Relaxed structures from a DFT study of the (312) twin boundary in C11b WSi2

They can include metastable forms and reference structures, such as a clean host or a free molecule. Learned potentials proposed many of the starting structures, and made any amorphous part.

One form of the boundary (52 Si and 26 W atoms), relaxed in r2SCAN:
78
Lattice="4.5146 0 0 -0.0547 9.07 0 0 0 26.2809" pbc="T T T"
Si 1.1 2.831 0.024
W 2.216 6.802 0.352
Si 3.387 1.704 0.68
Si 4.472 5.671 1.011
W 1.132 0.567 1.354
Si 2.238 4.531 1.635
Si 3.327 8.505 2.008
W -0.02 3.403 2.296
Si 1.091 7.363 2.648
Si 2.231 2.288 2.98
W 3.348 6.238 3.25
Si 0.014 1.113 3.662
Si 1.101 5.11 3.927
W 2.207 9.055 4.296
Si 3.332 4.034 4.62
Si 4.437 7.876 4.904
W 1.07 2.864 5.213
Si 3.324 1.848 5.704
Si 2.14 6.904 5.829
W 4.444 5.691 6.112
Si 2.069 4.599 6.863
Si 2.097 0.064 6.981
W 4.471 1.156 7.733
Si 2.167 2.369 8.015
Si 3.296 6.383 8.141
W 1.042 7.399 8.632
Si 4.465 3.341 8.94
Si 3.305 8.569 9.224
W 2.234 4.52 9.548
Si 1.128 0.575 9.917
Si -0.013 5.648 10.182
W 3.375 1.703 10.594
Si 2.203 6.823 10.864
Si 1.119 2.828 11.196
W -0.048 7.938 11.549
Si 3.355 3.97 11.836
Si 2.211 9.066 12.209
W 1.104 5.102 12.491
Si 4.499 1.136 12.833
Si 3.36 6.239 13.164
W 2.244 2.267 13.492
Si 1.073 7.366 13.821
Si -0.012 3.399 14.152
W 3.328 8.503 14.494
Si 2.221 4.539 14.776
Si 1.133 0.565 15.149
W -0.034 5.667 15.436
Si 3.369 1.707 15.789
Si 2.229 6.782 16.121
W 1.112 2.832 16.39
Si 4.446 7.957 16.803
Si 3.359 3.96 17.067
W 2.253 0.015 17.437
Si 1.128 5.036 17.76
Si 0.023 1.194 18.045
W 3.39 6.206 18.353
Si 1.136 7.222 18.844
Si 2.32 2.166 18.97
W 0.016 3.379 19.252
Si 2.39 4.471 20.004
Si 2.363 9.006 20.121
W -0.012 7.914 20.873
Si 2.293 6.701 21.156
Si 1.164 2.687 21.281
W 3.417 1.671 21.772
Si -0.005 5.729 22.081
Si 1.155 0.501 22.365
W 2.226 4.55 22.689
Si 3.332 8.495 23.058
Si 4.473 3.422 23.323
W 1.084 7.367 23.735
Si 2.257 2.247 24.005
Si 3.341 6.242 24.336
W -0.007 1.132 24.689
Si 1.105 5.1 24.977
Si 2.249 0.004 25.35
W 3.355 3.968 25.631
Si -0.039 7.934 25.974

One form of the boundary (52 Si and 26 W atoms), relaxed in r2SCAN:
78
Lattice="4.5146 0 0 -0.0547 9.07 0 0 0 26.281" pbc="T T T"
Si 1.13 1.704 0.002
Si 2.215 5.671 0.333
W 3.389 0.567 0.675
Si -0.019 4.531 0.957
Si 1.07 8.505 1.33
W 2.237 3.403 1.617
Si 3.349 7.363 1.97
Si 4.488 2.288 2.302
W 1.091 6.238 2.572
Si 2.272 1.113 2.984
Si 3.358 5.11 3.249
W -0.05 9.055 3.618
Si 1.075 4.034 3.942
Si 2.18 7.876 4.226
W 3.327 2.864 4.534
Si 1.066 1.848 5.026
Si 4.397 6.904 5.151
W 2.187 5.691 5.433
Si 4.327 4.599 6.185
Si 4.354 0.064 6.303
W 2.214 1.156 7.054
Si 4.425 2.369 7.337
Si 1.039 6.383 7.462
W 3.3 7.399 7.954
Si 2.207 3.341 8.262
Si 1.048 8.569 8.546
W -0.023 4.52 8.87
Si 3.385 0.575 9.239
Si 2.244 5.648 9.504
W 1.118 1.703 9.916
Si 4.461 6.823 10.186
Si 3.376 2.828 10.518
W 2.21 7.938 10.87
Si 1.097 3.97 11.158
Si -0.046 9.066 11.531
W 3.362 5.102 11.813
Si 2.242 1.136 12.155
Si 1.102 6.239 12.486
W -0.014 2.267 12.814
Si 3.33 7.366 13.143
Si 2.245 3.399 13.473
W 1.071 8.503 13.816
Si 4.479 4.539 14.097
Si 3.39 0.565 14.471
W 2.223 5.667 14.758
Si 1.111 1.707 15.111
Si -0.028 6.782 15.442
W 3.369 2.832 15.712
Si 2.188 7.957 16.124
Si 1.102 3.96 16.389
W 4.51 0.015 16.758
Si 3.385 5.036 17.082
Si 2.28 1.194 17.366
W 1.133 6.206 17.675
Si 3.394 7.222 18.166
Si 0.063 2.166 18.291
W 2.273 3.379 18.574
Si 0.133 4.471 19.326
Si 0.106 9.006 19.443
W 2.246 7.914 20.195
Si 0.035 6.701 20.477
Si 3.421 2.687 20.603
W 1.16 1.671 21.094
Si 2.253 5.729 21.402
Si 3.412 0.501 21.687
W 4.483 4.55 22.011
Si 1.075 8.495 22.38
Si 2.216 3.422 22.644
W 3.342 7.367 23.057
Si -0.001 2.247 23.326
Si 1.084 6.242 23.658
W 2.25 1.132 24.011
Si 3.363 5.1 24.298
Si 4.506 0.004 24.671
W 1.098 3.968 24.953
Si 2.218 7.934 25.296
Si 3.358 2.831 25.626
W -0.041 6.802 25.955

One form of the boundary (52 Si and 26 W atoms), relaxed in r2SCAN:
78
Lattice="4.5146 0 0 -0.0547 9.07 0 0 0 26.6745" pbc="T T T"
W 3.917 5.953 0.007
Si 0.574 0.859 0.315
Si 1.657 4.806 0.636
W 2.767 8.789 0.976
Si 3.935 3.694 1.3
Si 0.516 7.665 1.621
W 1.684 2.567 1.917
Si 2.765 6.528 2.295
Si 3.945 1.407 2.61
W 0.533 5.381 2.95
Si 1.671 0.32 3.352
Si 2.763 4.244 3.68
W 3.862 8.188 3.856
Si 0.523 3.152 4.11
Si 1.582 7.156 4.635
W 2.839 1.999 4.814
Si 3.862 5.97 5.029
Si 0.631 2.149 6.166
W 1.641 5.036 6.166
Si 3.683 8.958 6.166
Si 3.862 5.97 7.303
W 2.839 1.999 7.518
Si 1.582 7.156 7.697
Si 0.523 3.152 8.222
W 3.862 8.188 8.476
Si 2.763 4.244 8.653
Si 1.671 0.32 8.981
W 0.533 5.381 9.382
Si 3.945 1.407 9.722
Si 2.765 6.528 10.037
W 1.684 2.567 10.416
Si 0.516 7.665 10.711
Si 3.935 3.694 11.033
W 2.767 8.789 11.356
Si 1.657 4.806 11.696
Si 0.574 0.859 12.017
W 3.917 5.953 12.326
Si 2.803 1.974 12.674
Si 1.657 7.096 12.996
W 0.543 3.117 13.344
Si 3.885 8.211 13.652
Si 2.803 4.264 13.973
W 1.692 0.281 14.314
Si 0.525 5.376 14.637
Si 3.944 1.405 14.959
W 2.776 6.503 15.254
Si 1.695 2.542 15.633
Si 0.515 7.663 15.948
W 3.927 3.689 16.287
Si 2.788 8.75 16.689
Si 1.697 4.826 17.017
W 0.598 0.882 17.194
Si 3.937 5.918 17.448
Si 2.878 1.914 17.973
W 1.621 7.071 18.152
Si 0.598 3.1 18.366
Si 0.777 0.112 19.503
W 2.819 4.034 19.503
Si 3.829 6.921 19.503
Si 0.598 3.1 20.641
W 1.621 7.071 20.855
Si 2.878 1.914 21.034
Si 3.937 5.918 21.559
W 0.598 0.882 21.813
Si 1.697 4.826 21.99
Si 2.788 8.75 22.318
W 3.927 3.689 22.719
Si 0.515 7.663 23.059
Si 1.695 2.542 23.374
W 2.776 6.503 23.753
Si 3.944 1.405 24.048
Si 0.525 5.376 24.37
W 1.692 0.281 24.693
Si 2.803 4.264 25.034
Si 3.885 8.211 25.355
W 0.543 3.117 25.663
Si 1.657 7.096 26.011
Si 2.803 1.974 26.333

One form of the boundary (100 Si and 50 W atoms), relaxed in r2SCAN:
150
Lattice="9.0292 0 0 -0.0547 9.07 0 0 0 25.1904" pbc="T T T"
Si 0.599 2.907 0.003
Si 1.681 6.861 0.334
Si 6.199 6.863 0.32
W 2.848 1.77 0.681
W 7.369 1.761 0.677
Si 3.956 5.722 0.953
Si 8.489 5.732 0.96
Si 5.098 0.631 1.331
Si 0.585 0.648 1.367
W 1.704 4.597 1.612
W 6.218 4.604 1.583
Si 2.81 8.592 2.024
Si 7.336 8.587 1.986
Si 3.953 3.443 2.303
Si 8.492 3.455 2.276
W 5.076 7.427 2.614
W 0.558 7.458 2.602
Si 6.186 2.374 2.882
Si 1.709 2.341 3.049
Si 7.349 6.322 3.246
Si 2.817 6.332 3.279
W 3.983 1.204 3.631
W 8.456 1.221 3.707
Si 5.055 5.152 3.794
Si 0.554 5.174 3.876
Si 6.142 8.999 4.213
Si 1.653 0.104 4.3
W 7.307 4.095 4.419
W 2.801 4.125 4.491
Si 4.065 7.709 5.012
Si 8.554 7.795 4.969
Si 6.292 2.074 5.313
Si 0.436 3.076 5.326
W 6.317 6.696 5.55
W 1.669 6.782 5.502
Si 3.738 2.383 5.901
Si 5.277 4.372 6.061
Si 8.501 5.456 6.284
W 2.806 0.077 6.513
W 7.272 0.126 6.496
Si 0.519 1.087 6.726
Si 1.867 4.671 6.724
Si 5.068 0.874 7.218
W 3.909 6.161 7.296
Si 7.261 2.273 7.818
Si 2.65 2.22 7.96
Si 6.218 7.287 8
Si 1.54 7.4 7.984
W 0.458 3.39 8.343
W 4.978 3.295 8.38
Si 8.387 8.41 8.64
Si 3.867 8.362 8.686
Si 7.263 4.552 8.934
Si 2.762 4.537 8.979
W 1.661 0.481 9.393
W 6.18 0.497 9.396
Si 5.01 5.611 9.587
Si 0.439 5.658 9.567
Si 3.925 1.612 10.029
Si 8.44 1.605 9.99
W 2.727 6.742 10.286
W 7.243 6.746 10.324
Si 1.608 2.794 10.618
Si 6.158 2.786 10.612
Si 0.466 7.869 10.992
Si 4.994 7.864 10.99
W 3.889 3.91 11.272
W 8.399 3.909 11.267
Si 2.712 9.007 11.627
Si 7.238 9.004 11.658
Si 6.142 5.044 11.929
Si 1.617 5.058 11.902
W 0.516 1.065 12.291
W 5.033 1.064 12.303
Si 3.866 6.158 12.585
Si 8.375 6.163 12.598
Si 2.776 2.207 12.915
Si 7.293 2.209 12.929
W 1.606 7.309 13.272
W 6.127 7.3 13.276
Si 5.018 3.348 13.548
Si 0.485 3.338 13.555
Si 3.876 8.439 13.926
Si 8.389 8.422 13.962
W 2.756 4.466 14.178
W 7.271 4.473 14.207
Si 1.639 0.483 14.581
Si 6.165 0.478 14.62
Si 0.483 5.615 14.871
Si 5.022 5.627 14.898
W 3.899 1.643 15.209
W 8.416 1.612 15.198
Si 2.789 6.696 15.477
Si 7.265 6.729 15.644
Si 1.625 2.748 15.841
Si 6.157 2.738 15.874
W 4.992 7.866 16.226
W 0.518 7.849 16.303
Si 3.92 3.918 16.389
Si 8.42 3.896 16.471
Si 2.833 0.071 16.808
Si 7.322 8.966 16.896
W 1.668 4.975 17.014
W 6.174 4.945 17.086
Si 0.421 1.275 17.564
Si 4.909 1.361 17.607
Si 8.538 5.994 17.922
Si 2.683 6.996 17.908
W 7.305 2.288 18.097
W 2.657 2.374 18.145
Si 5.237 6.687 18.496
Si 3.698 4.698 18.656
Si 0.474 3.614 18.879
W 1.702 8.944 19.091
W 6.168 8.993 19.108
Si 7.107 4.399 19.319
Si 8.456 7.983 19.321
Si 3.906 8.196 19.813
W 5.065 2.909 19.891
Si 1.714 6.797 20.413
Si 7.435 1.67 20.579
Si 2.757 1.783 20.595
Si 6.324 6.85 20.555
W 8.516 5.68 20.938
W 3.996 5.775 20.975
Si 0.588 0.66 21.236
Si 5.108 0.708 21.281
Si 1.712 4.518 21.53
Si 6.212 4.533 21.575
W 2.794 8.573 21.992
W 7.314 8.589 21.988
Si 8.536 3.412 22.163
Si 3.965 3.459 22.182
Si 0.534 7.465 22.585
Si 5.049 7.458 22.624
W 1.732 2.324 22.919
W 6.247 2.328 22.881
Si 2.817 6.284 23.207
Si 7.366 6.276 23.213
Si 3.981 1.206 23.585
Si 8.509 1.201 23.588
W 0.576 5.161 23.862
W 5.086 5.16 23.867
Si 6.263 0.063 24.222
Si 1.737 0.066 24.253
Si 2.833 4.026 24.524
Si 7.357 4.012 24.497
W 3.941 8.006 24.898
W 8.459 8.005 24.886
Si 5.109 2.912 25.18

One form of the boundary (100 Si and 50 W atoms), relaxed in r2SCAN:
150
Lattice="9.0292 0 0 4.4599 9.07 0 0 0 25.3419" pbc="T T T"
Si 1.659 2.213 0.266
Si 6.175 2.224 0.279
W 7.298 6.182 0.584
W 11.81 6.191 0.599
Si 3.924 1.093 0.905
Si 8.461 1.087 0.904
Si 5.028 5.053 1.248
Si 9.553 5.057 1.293
W 6.122 9.028 1.544
W 10.663 9.02 1.565
Si 7.313 3.925 1.94
Si 2.778 3.939 1.952
Si 8.433 7.868 2.23
Si 12.885 7.886 2.278
W 5.041 2.808 2.543
W 9.551 2.768 2.577
Si 6.154 6.786 2.796
Si 10.688 6.762 2.892
Si 7.317 1.579 3.224
Si 2.795 1.725 3.259
W 3.907 5.631 3.511
W 8.41 5.636 3.508
Si 5.03 0.572 3.72
Si 0.58 0.528 3.862
Si 6.164 4.413 4.198
Si 10.597 4.634 4.31
W 7.232 8.533 4.377
Si 8.485 3.248 4.9
Si 4.004 3.192 4.953
Si 5.829 6.654 5.195
W 6.201 2.112 5.45
Si 7.813 0.26 5.513
W 1.663 2.256 5.488
Si 12.416 6.993 5.485
Si 8.41 6.913 5.759
Si 4.865 0.039 6.065
W 2.835 4.718 6.485
W 7.277 4.797 6.467
Si 1.864 0.192 6.705
Si 9.661 5.494 7.121
Si 5.012 5.703 7.241
W 8.531 1.833 7.282
W 3.903 1.834 7.388
Si 6.189 2.917 7.917
Si 7.236 6.872 7.945
Si 11.761 6.908 7.86
Si 1.68 2.954 8.004
W 9.504 7.928 8.357
W 5.026 7.977 8.426
Si 3.943 4 8.699
Si 8.415 4.016 8.686
Si 7.322 0.134 8.807
Si 2.833 0.121 8.992
W 6.186 5.139 9.425
W 10.7 5.152 9.395
Si 5.087 1.182 9.583
Si 9.574 1.199 9.602
Si 8.459 6.275 10.034
Si 3.915 6.266 10.055
W 2.807 2.328 10.315
W 7.322 2.319 10.287
Si 10.674 7.451 10.626
Si 6.167 7.427 10.653
Si 5.066 3.435 10.986
Si 9.581 3.442 10.984
W 8.42 8.564 11.309
W 12.93 8.56 11.268
Si 2.787 4.567 11.663
Si 7.31 4.567 11.652
Si 1.692 0.637 11.941
Si 6.221 0.633 11.933
W 5.048 5.711 12.308
W 9.574 5.712 12.301
Si 8.452 1.732 12.611
Si 3.935 1.751 12.6
Si 7.314 6.846 12.95
Si 11.831 6.857 12.937
W 1.679 2.879 13.27
W 6.191 2.888 13.255
Si 5.028 7.983 13.575
Si 9.565 7.977 13.576
Si 8.462 4.017 13.919
Si 3.936 4.013 13.964
W 2.826 0.05 14.236
W 7.367 0.042 14.215
Si 6.176 5.145 14.611
Si 10.711 5.131 14.623
Si 0.604 1.184 14.949
Si 5.057 1.202 14.901
W 3.938 6.302 15.248
W 8.448 6.262 15.214
Si 7.335 2.284 15.467
Si 2.801 2.308 15.563
Si 10.694 7.345 15.93
Si 6.172 7.491 15.895
W 5.079 3.434 16.179
W 9.582 3.439 16.182
Si 8.459 8.498 16.391
Si 12.909 8.542 16.533
Si 7.326 4.657 16.869
W 6.257 0.537 17.048
Si 2.892 4.436 16.981
Si 5.004 5.822 17.571
Si 9.485 5.878 17.624
Si 7.66 2.416 17.866
W 7.288 6.958 18.121
Si 1.073 2.077 18.156
W 11.826 6.814 18.159
Si 5.676 8.81 18.184
Si 5.079 2.157 18.43
Si 8.624 9.031 18.736
W 6.213 4.273 19.138
W 10.654 4.352 19.156
Si 11.625 8.878 19.376
Si 3.828 3.576 19.792
Si 8.477 3.367 19.912
W 4.958 7.237 19.953
W 9.586 7.236 20.059
Si 1.728 2.162 20.531
Si 6.254 2.198 20.616
Si 7.3 6.153 20.588
Si 11.81 6.116 20.675
W 3.985 1.142 21.028
W 8.463 1.093 21.097
Si 5.074 5.054 21.357
Si 9.546 5.07 21.37
Si 6.168 8.936 21.478
Si 10.656 8.949 21.663
W 2.789 3.918 22.066
W 7.304 3.931 22.096
Si 3.915 7.871 22.273
Si 8.402 7.888 22.254
Si 5.031 2.795 22.705
Si 9.574 2.804 22.726
W 10.682 6.742 22.986
W 6.167 6.751 22.958
Si 2.815 1.619 23.297
Si 7.322 1.643 23.324
Si 3.908 5.628 23.655
Si 8.423 5.635 23.657
W 0.559 0.51 23.939
W 5.069 0.506 23.979
Si 6.18 4.503 24.323
Si 10.702 4.503 24.334
Si 7.268 8.437 24.603
Si 11.797 8.433 24.612
W 3.915 3.358 24.972
W 8.441 3.359 24.978
Si 5.037 7.338 25.282
Si 9.554 7.319 25.271

One form of the boundary (52 Si and 26 W atoms), relaxed in r2SCAN:
78
Lattice="4.5146 0 0 -0.0547 9.07 0 0 0 26.1728" pbc="T T T"
Si 1.655 4.838 0.336
W 2.766 8.784 0.634
Si 3.937 3.693 0.943
Si 0.509 7.635 1.291
W 1.69 2.56 1.591
Si 2.785 6.535 2.018
Si 3.946 1.408 2.244
W 0.541 5.381 2.569
Si 1.651 0.274 2.898
Si 2.782 4.322 3.257
W 3.864 8.239 3.568
Si 0.567 3.099 3.854
Si 1.544 7.059 4.272
W 2.791 1.997 4.412
Si 0.378 0.742 5.706
Si 3.778 3.985 5.706
W 1.533 4.866 5.706
Si 3.902 6.53 5.706
Si 2.615 8.792 5.706
W 2.791 1.997 6.999
Si 1.544 7.059 7.139
Si 0.567 3.099 7.557
W 3.864 8.239 7.843
Si 2.782 4.322 8.154
Si 1.651 0.274 8.513
W 0.541 5.381 8.842
Si 3.946 1.408 9.168
Si 2.785 6.535 9.393
W 1.69 2.56 9.821
Si 0.509 7.635 10.121
Si 3.937 3.693 10.469
W 2.766 8.784 10.777
Si 1.655 4.838 11.075
Si 0.569 0.849 11.436
W 3.905 5.961 11.762
Si 2.808 1.981 12.093
Si 1.652 7.089 12.405
W 0.555 3.109 12.736
Si 3.891 8.221 13.062
Si 2.805 4.232 13.423
W 1.694 0.286 13.721
Si 0.523 5.377 14.029
Si 3.951 1.435 14.377
W 2.77 6.51 14.677
Si 1.675 2.535 15.105
Si 0.514 7.662 15.33
W 3.919 3.689 15.656
Si 2.809 8.796 15.985
Si 1.678 4.748 16.344
W 0.596 0.831 16.654
Si 3.893 5.971 16.94
Si 2.916 2.011 17.359
W 1.669 7.073 17.499
Si 1.845 0.278 18.792
Si 0.558 2.54 18.792
W 2.927 4.204 18.792
Si 0.682 5.085 18.792
Si 4.082 8.328 18.792
W 1.669 7.073 20.086
Si 2.916 2.011 20.225
Si 3.893 5.971 20.644
W 0.596 0.831 20.93
Si 1.678 4.748 21.24
Si 2.809 8.796 21.6
W 3.919 3.689 21.929
Si 0.514 7.662 22.254
Si 1.675 2.535 22.48
W 2.77 6.51 22.907
Si 3.951 1.435 23.207
Si 0.523 5.377 23.555
W 1.694 0.286 23.864
Si 2.805 4.232 24.162
Si 3.891 8.221 24.522
W 0.555 3.109 24.849
Si 1.652 7.089 25.18
Si 2.808 1.981 25.491
W 3.905 5.961 25.822
Si 0.569 0.849 26.148

The cleaved cell (52 Si and 26 W atoms), relaxed in r2SCAN:
78
Lattice="4.5146 0 0 -0.0547 9.07 0 0 0 39.2809" pbc="T T F"
Si 2.182 0.161 6.613
W 4.44 1.099 7.318
Si 3.282 6.334 7.621
Si 2.233 2.291 7.863
W 1.052 7.414 8.26
Si 4.453 3.362 8.464
Si 3.315 8.532 8.802
W 2.245 4.526 9.155
Si 1.126 0.572 9.481
Si -0.01 5.647 9.708
W 3.377 1.707 10.176
Si 2.214 6.818 10.441
Si 1.112 2.845 10.775
W 4.465 7.945 11.139
Si 3.355 3.987 11.396
Si 2.262 0.001 11.779
W 1.104 5.108 12.076
Si -0.006 1.135 12.425
Si 3.359 6.244 12.738
W 2.247 2.272 13.069
Si 1.076 7.367 13.404
Si -0.01 3.407 13.729
W 3.328 8.51 14.075
Si 2.223 4.547 14.352
Si 1.132 0.571 14.73
W 4.479 5.674 15.019
Si 3.368 1.715 15.367
Si 2.228 6.787 15.701
W 1.112 2.839 15.973
Si 4.444 7.963 16.383
Si 3.36 3.967 16.647
W 2.25 0.021 17.021
Si 1.127 5.043 17.341
Si 0.02 1.202 17.625
W 3.388 6.214 17.936
Si 1.136 7.227 18.422
Si 2.32 2.172 18.551
W 0.013 3.389 18.835
Si 2.388 4.477 19.581
Si 2.361 9.012 19.7
W -0.014 7.924 20.446
Si 2.293 6.707 20.729
Si 1.163 2.692 20.859
W 3.415 1.679 21.345
Si -0.007 5.737 21.655
Si 1.154 0.508 21.94
W 2.223 4.556 22.26
Si 3.332 8.502 22.634
Si 4.471 3.428 22.898
W 1.085 7.374 23.308
Si 2.255 2.252 23.58
Si 3.341 6.25 23.914
W 4.506 1.139 24.262
Si 1.105 5.106 24.551
Si 2.25 0.012 24.929
W 3.355 3.975 25.206
Si -0.038 7.942 25.552
Si 1.103 2.832 25.877
W 2.22 6.807 26.212
Si 3.386 1.709 26.543
Si -0.034 5.67 26.856
W 1.131 0.573 27.205
Si 2.235 4.536 27.502
Si 3.328 8.522 27.885
W 4.492 3.41 28.142
Si 1.085 7.38 28.506
Si 2.242 2.283 28.84
W 3.349 6.242 29.104
Si 0.017 1.112 29.572
Si 1.099 5.107 29.8
W 2.217 9.061 30.126
Si 3.342 3.997 30.478
Si 4.425 7.897 30.817
W 1.08 2.879 31.021
Si 2.206 6.826 31.418
Si 3.309 1.799 31.66
W 4.413 5.634 31.963
Si 2.154 4.696 32.668
